Relaxed crystal structures

Nd(OH)3 (P63/m), relaxed in r2SCAN:
{"group": "P6_3/m", "cell": {"a": 6.444, "c": 3.725}, "sites": [["Nd", "2c", "1/3", "2/3", 0.25], ["O", "6h", 0.3924, 0.082, 0.25], ["H", "6h", 0.2755, 0.1332, 0.25]]}

NdCoO3 (Pnma), relaxed in r2SCAN:
{"group": "Pbnm", "cell": {"a": 5.348, "b": 5.336, "c": 7.546}, "sites": [["Nd", "4c", 0.9925, 0.0379, 0.25], ["Co", "4b", 0.5, 0, 0], ["O", "4c", 0.0718, 0.4924, 0.25], ["O", "8d", 0.7163, 0.2838, 0.0386]]}

NdGaO3 (Pnma), no spin, relaxed in r2SCAN:
{"group": "Pbnm", "cell": {"a": 5.438, "b": 5.525, "c": 7.725}, "sites": [["Nd", "4c", 0.9891, 0.0448, 0.25], ["Ga", "4b", 0.5, 0, 0], ["O", "4c", 0.0816, 0.4817, 0.25], ["O", "8d", 0.7122, 0.2884, 0.0438]]}

Al3O4(OH) (Cc), relaxed in r2SCAN:
{"group": "Cc", "cell": {"a": 9.425, "b": 4.801, "c": 6.728, "beta": 109.39}, "sites": [["Al", "4a", 0, 0.0019, 0], ["Al", "4a", 0.3677, -0.0053, 0.7855], ["Al", "4a", 0.6127, -0.0092, 0.2023], ["O", "4a", 0.073, 0.3384, 0.4383], ["O", "4a", 0.91, 0.6654, 0.5556], ["O", "4a", 0.4918, 0.3086, 0.2459], ["O", "4a", 0.2934, 0.333, 0.8571], ["O", "4a", 0.1896, 0.166, 0.14], ["H", "4a", 0.2559, 0.2703, 0.9776]]}

Al3O4(OH) (C2), no spin, relaxed in r2SCAN:
{"group": "C2", "cell": {"a": 9.426, "b": 4.797, "c": 6.723, "beta": 109.27}, "sites": [["Al", "4c", 0.0089, 0.0036, 0.7565], ["Al", "4c", 0.3809, 0, 0.545], ["Al", "4c", 0.6262, -0.0038, 0.9618], ["O", "4c", 0.0812, 0.3356, 0.1926], ["O", "4c", 0.9181, 0.6636, 0.3102], ["O", "2a", 0, 0.8068, 0], ["O", "2b", 0, 0.1896, 0.5], ["O", "4c", 0.3008, 0.3317, 0.6113], ["O", "4c", 0.198, 0.1668, 0.893], ["H", "4c", 0.2632, 0.2697, 0.7342]]}

Al3O4(OH) (C2), relaxed in r2SCAN:
{"group": "C2", "cell": {"a": 9.429, "b": 4.797, "c": 6.723, "beta": 109.28}, "sites": [["Al", "4c", 0.009, 0.0036, 0.7566], ["Al", "4c", 0.3809, -0.0001, 0.545], ["Al", "4c", 0.6263, -0.0039, 0.9619], ["O", "4c", 0.0811, 0.3355, 0.1925], ["O", "4c", 0.9182, 0.6635, 0.3102], ["O", "2a", 0, 0.8067, 0], ["O", "2b", 0, 0.1895, 0.5], ["O", "4c", 0.3007, 0.3315, 0.6113], ["O", "4c", 0.1979, 0.1667, 0.893], ["H", "4c", 0.2633, 0.2697, 0.7341]]}

Al3O4(OH) (P1), relaxed in r2SCAN:
{"group": "P1", "cell": {"a": 4.788, "b": 4.76, "c": 22.255, "alpha": 87.86, "beta": 94.1, "gamma": 119.76}, "sites": [["Al", "1a", 0.014, 0, 0.042], ["Al", "1a", 0.6747, 0.3303, 0.055], ["Al", "1a", 0.3713, 0.6647, 0.1357], ["Al", "1a", 0.0418, -0.0016, 0.1584], ["Al", "1a", 0.7353, 0.3316, 0.2329], ["Al", "1a", 0.4073, 0.6634, 0.255], ["Al", "1a", 0.0997, -0.0036, 0.3304], ["Al", "1a", 0.7718, 0.3292, 0.3522], ["Al", "1a", 0.4642, 0.6621, 0.4276], ["Al", "1a", 0.1363, -0.0061, 0.4495], ["Al", "1a", 0.8287, 0.3269, 0.5249], ["Al", "1a", 0.5008, 0.6598, 0.5467], ["Al", "1a", 0.1932, -0.0074, 0.6221], ["Al", "1a", 0.8653, 0.3244, 0.6442], ["Al", "1a", 0.5576, 0.6573, 0.7186], ["Al", "1a", 0.2298, -0.0094, 0.7416], ["Al", "1a", 0.9239, 0.3246, 0.822], ["Al", "1a", 0.5911, 0.6563, 0.8347], ["O", "1a", 0.3356, 0.3355, 0.0022], ["O", "1a", 0.6864, 0.0291, 0.0002], ["O", "1a", 0.9567, 0.6458, 0.0007], ["O", "1a", 0.3358, 0, 0.0965], ["O", "1a", 0.0246, 0.3072, 0.0974], ["O", "1a", 0.7175, 0.6895, 0.0974], ["O", "1a", 0.0838, 0.6655, 0.1948], ["O", "1a", 0.3888, 0.3581, 0.1948], ["O", "1a", 0.6938, 0.9703, 0.1947], ["O", "1a", 0.0587, 0.3293, 0.2918], ["O", "1a", 0.7538, 0.6365, 0.2919], ["O", "1a", 0.4474, 0.0245, 0.292], ["O", "1a", 0.8119, -0.0047, 0.3893], ["O", "1a", 0.1183, 0.6894, 0.3892], ["O", "1a", 0.4233, 0.3018, 0.3891], ["O", "1a", 0.7878, 0.6599, 0.4864], ["O", "1a", 0.4827, 0.9671, 0.4865], ["O", "1a", 0.1764, 0.3549, 0.4865], ["O", "1a", 0.541, 0.3259, 0.5838], ["O", "1a", 0.8472, 0.02, 0.5837], ["O", "1a", 0.1523, 0.6323, 0.5836], ["O", "1a", 0.5162, -0.0102, 0.6808], ["O", "1a", 0.2122, 0.2978, 0.6808], ["O", "1a", 0.9056, 0.6861, 0.681], ["O", "1a", 0.2668, 0.6549, 0.7787], ["O", "1a", 0.5779, 0.3502, 0.7782], ["O", "1a", 0.8832, 0.9676, 0.7784], ["O", "1a", 0.2653, 0.3324, 0.8765], ["O", "1a", 0.9298, 0.6371, 0.8728], ["O", "1a", 0.6284, 0.0022, 0.8732], ["H", "1a", 0.266, 0.1289, 0.8731], ["H", "1a", 0.9217, 0.601, 0.9158], ["H", "1a", 0.6919, 0.0353, 0.9158], ["H", "1a", 0.3359, 0.3186, 0.9583], ["H", "1a", 0.1235, 0.5885, 0.9989], ["H", "1a", 0.5171, 0.8058, 0.9986]]}

Al3O4(OH) (P-1), relaxed in r2SCAN:
{"group": "P-1", "cell": {"a": 8.335, "b": 12.066, "c": 5.185, "alpha": 89.27, "beta": 57.33, "gamma": 83.34}, "sites": [["Al", "2i", 0.3564, -0.0001, 0.9389], ["Al", "2i", 0.8486, -0.0029, 0.4471], ["Al", "2i", 0.8071, 0.1917, 0.9679], ["Al", "2i", 0.1018, 0.1931, 0.0906], ["Al", "2i", 0.3049, 0.2087, 0.4794], ["Al", "2i", 0.6114, 0.1984, 0.581], ["Al", "2i", 0.9237, 0.3917, 0.0385], ["Al", "2i", 0.2573, 0.3904, 0.0355], ["Al", "2i", 0.5854, 0.3871, 0.0428], ["O", "2i", 0.1614, 0.4592, 0.7903], ["O", "2i", 0.4916, 0.4571, 0.795], ["O", "2i", 0.8267, 0.4531, 0.7966], ["O", "2i", 0.026, 0.3402, 0.2594], ["O", "2i", 0.344, 0.3445, 0.2844], ["O", "2i", 0.6917, 0.3318, 0.2612], ["O", "2i", 0.0345, 0.2565, 0.8055], ["O", "2i", 0.3554, 0.2611, 0.7779], ["O", "2i", 0.6918, 0.2643, 0.7907], ["O", "2i", 0.8696, 0.1355, 0.2714], ["O", "2i", 0.2226, 0.1267, 0.2748], ["O", "2i", 0.5659, 0.1393, 0.2761], ["O", "2i", 0.2344, 0.0776, 0.7651], ["O", "2i", 0.5852, 0.0587, 0.7593], ["O", "2i", 0.8901, 0.0561, 0.7583], ["H", "2i", 0.2366, 0.4238, 0.5724], ["H", "2i", 0.5717, 0.4232, 0.5824], ["H", "2i", 0.9029, 0.4136, 0.5855]]}
